Relaxed structures from a DFT study of the gas-phase reaction MoCl5 + B(OH)(OSiH3)2 → Mo(OB(OSiH3)2)Cl4 + HCl; second reactant: a molecular model of boron's hydroxyl, surface modeled: silica

They can include metastable forms and fragments. Learned potentials proposed many of the starting structures.

A free molecule (1 B, 4 Cl, 6 H, 1 Mo, 3 O and 2 Si atoms, doublet), relaxed in ωB97X-D3(BJ):
17
pbc="F F F"
Mo 1.167 -0.954 1.275
Cl 3.312 -1.51 0.918
Cl 0.6 -2.412 -0.433
Cl 1.846 0.173 3.141
Cl -0.249 -2.112 2.574
O 0.496 0.436 0.413
B -0.515 0.655 -0.594
O -1.768 0.872 -0.178
Si -2.55 0.868 1.294
H -3.267 -0.419 1.429
H -3.498 2.003 1.279
H -1.554 1.028 2.38
O -0.134 0.654 -1.874
Si 1.244 0.251 -2.72
H 2.378 0.076 -1.784
H 0.979 -0.989 -3.478
H 1.512 1.379 -3.641

The reactants' complex (1 B, 5 Cl, 7 H, 1 Mo, 3 O and 2 Si atoms, doublet), relaxed in ωB97X-D3(BJ):
19
pbc="F F F"
Mo 0.136 -1.688 -2.348
Cl 0.597 0.496 -2.904
Cl 1.94 -1.775 -1.008
Cl -0.485 -3.8 -1.656
Cl -2.007 -1.346 -2.999
Cl 1.014 -2.445 -4.231
O -0.803 -0.994 -0.401
H -1.538 -1.579 -0.165
B -0.532 -0.06 0.612
O -1.341 -0.13 1.703
Si -1.249 0.83 3.063
H -2.366 0.417 3.94
H 0.053 0.612 3.738
H -1.389 2.255 2.677
O 0.462 0.822 0.487
Si 1.626 1.863 -0.04
H 2.19 2.492 1.18
H 2.692 1.135 -0.759
H 0.999 2.898 -0.888
